Relaxed surfaces of Ti2SnC (P63/mmc)

Miller indices refer to the conventional cell with roughly a = 3.2 Å, c = 13.7 Å. A slab's termination, or an adsorbate's site, needn't be the most stable one. Unless it was free, the lattice is the bulk crystal's, which may come from another functional.

A (0001) slab (2 C, 2 Sn and 4 Ti atoms), relaxed in r2SCAN with the first 3 atoms held:
8
Lattice="3.1635 0 0 -1.5817 2.7397 0 0 0 26.1142" pbc="T T F"
C 0 0 10.784
Ti 0 1.826 11.895
Sn 1.582 0.913 14.219
Sn 0 1.826 7.17
Ti 1.582 0.913 9.678
Ti 0 1.826 16.55
C 0 0 17.692
Ti 1.582 0.913 18.746

A (10-10) slab (8 C, 8 Sn and 16 Ti atoms), relaxed in r2SCAN:
32
Lattice="3.1635 0 0 0 13.7377 0 0 0 26.5719" pbc="T T F"
Sn 1.582 10.303 7.263
Ti 0 8.087 8.468
Ti 0 12.519 8.468
C 1.582 6.937 9.182
C 1.582 13.67 9.182
Ti 0 1.026 10.115
Ti 0 5.843 10.115
Sn 0 10.303 10.165
Sn 1.582 3.434 10.631
Ti 1.582 8.02 11.088
Ti 1.582 12.586 11.088
C 0 6.887 11.94
C 0 13.719 11.94
Ti 1.582 1.107 12.803
Ti 1.582 5.762 12.803
Sn 1.582 10.303 12.992
Sn 0 3.434 13.58
Ti 0 7.976 13.769
Ti 0 12.631 13.769
C 1.582 0.018 14.632
C 1.582 6.851 14.632
Ti 0 1.151 15.484
Ti 0 5.717 15.484
Sn 0 10.303 15.94
Sn 1.582 3.434 16.406
Ti 1.582 7.894 16.457
Ti 1.582 12.712 16.457
C 0 0.068 17.39
C 0 6.801 17.39
Ti 1.582 1.218 18.104
Ti 1.582 5.651 18.104
Sn 0 3.434 19.309

A (10-11) slab (8 C, 8 Sn and 16 Ti atoms), relaxed in r2SCAN with the first 13 atoms held:
32
Lattice="3.1635 0 0 1.5817 14.0082 0 0 0 26.336" pbc="T T F"
C 3.163 12.401 11.15
Sn 1.582 8.854 11.374
Ti 3.163 6.397 11.815
Ti 1.582 13.312 12.262
C 1.582 5.129 12.493
Ti 3.163 10.954 12.724
Ti 3.163 3.861 13.171
Sn 1.582 1.403 13.612
C 1.582 11.865 13.836
Sn 3.163 8.318 14.06
Ti 1.582 5.861 14.501
Ti 3.163 12.776 14.949
C 3.163 4.593 15.18
Ti 3.163 11.931 7.627
Sn 3.163 9.266 8.302
C 1.582 12.912 8.457
Ti 1.582 6.938 9.309
Ti 3.163 13.796 9.61
C 3.163 5.67 9.767
Ti 1.582 11.434 10.078
Ti 1.582 4.431 10.502
Sn 3.163 1.994 10.648
Ti 1.582 10.433 15.479
Ti 1.582 3.33 15.811
Sn 3.163 0.868 16.317
C 3.163 11.361 16.576
Sn 1.582 7.817 16.915
Ti 3.163 5.315 17.138
Ti 1.582 12.343 17.51
C 1.582 4.062 17.878
Ti 3.163 2.79 18.349
Sn 1.582 0.332 19.115

A (10-12) slab (10 C, 10 Sn and 20 Ti atoms), relaxed in r2SCAN:
40
Lattice="3.1635 0 0 0 14.7901 0 0 0 27.3985" pbc="T T F"
Ti 0 10.863 7.574
Sn 0 8.124 7.776
Ti 1.582 5.656 8.402
C 0 4.334 8.64
C 1.582 11.664 8.562
Sn 0 0.483 8.796
Ti 1.582 2.979 9.153
Ti 0 12.39 9.816
Ti 1.582 9.949 9.906
Sn 1.582 7.232 10.7
Ti 0 4.71 10.803
C 0 10.696 11.141
C 1.582 3.347 11.217
Sn 1.582 14.31 11.396
Ti 0 1.987 11.607
Ti 1.582 11.412 12.377
Ti 0 9.012 12.457
Ti 1.582 3.698 13.307
Sn 0 6.188 13.331
C 0 2.32 13.699
C 1.582 9.715 13.699
Ti 1.582 0.943 14.091
Sn 0 13.243 14.067
Ti 0 10.418 14.942
Ti 1.582 8.018 15.022
Ti 0 2.653 15.792
Sn 1.582 5.121 16.003
C 1.582 1.293 16.182
C 0 8.735 16.257
Ti 0 14.721 16.596
Sn 1.582 12.198 16.698
Ti 1.582 9.482 17.493
Ti 0 7.041 17.582
Ti 1.582 1.661 18.245
Sn 0 4.158 18.602
C 0 0.306 18.759
C 1.582 7.766 18.836
Ti 1.582 13.774 18.996
Sn 0 11.307 19.622
Ti 0 8.568 19.824

A (0001) slab (8 C, 8 Sn and 16 Ti atoms), relaxed in r2SCAN:
32
Lattice="3.1635 0 0 0 10.9586 0 0 0 28.4377" pbc="T T F"
Sn 1.582 10.171 7.244
Sn 0 7.315 7.307
Ti 1.582 0.835 9.691
Ti 0 3.687 9.673
Ti 1.582 6.417 9.682
Ti 0 9.123 9.7
C 1.582 2.739 10.683
C 0 5.469 10.768
C 1.582 8.198 10.802
C 0 10.947 10.799
Ti 0 1.832 11.858
Ti 1.582 4.558 11.876
Ti 0 7.285 11.91
Ti 1.582 10.025 11.911
Sn 1.582 0.905 14.204
Sn 0 3.642 14.197
Sn 1.582 6.385 14.234
Sn 0 9.121 14.24
Ti 0 1.806 16.527
Ti 1.582 4.546 16.527
Ti 0 7.311 16.579
Ti 1.582 10.038 16.562
C 1.582 2.719 17.635
C 0 5.467 17.639
C 0 10.948 17.67
C 1.582 8.218 17.755
Ti 0 3.644 18.738
Ti 1.582 6.314 18.747
Ti 1.582 0.938 18.756
Ti 0 9.166 18.764
Sn 0 1.835 21.131
Sn 1.582 4.692 21.194
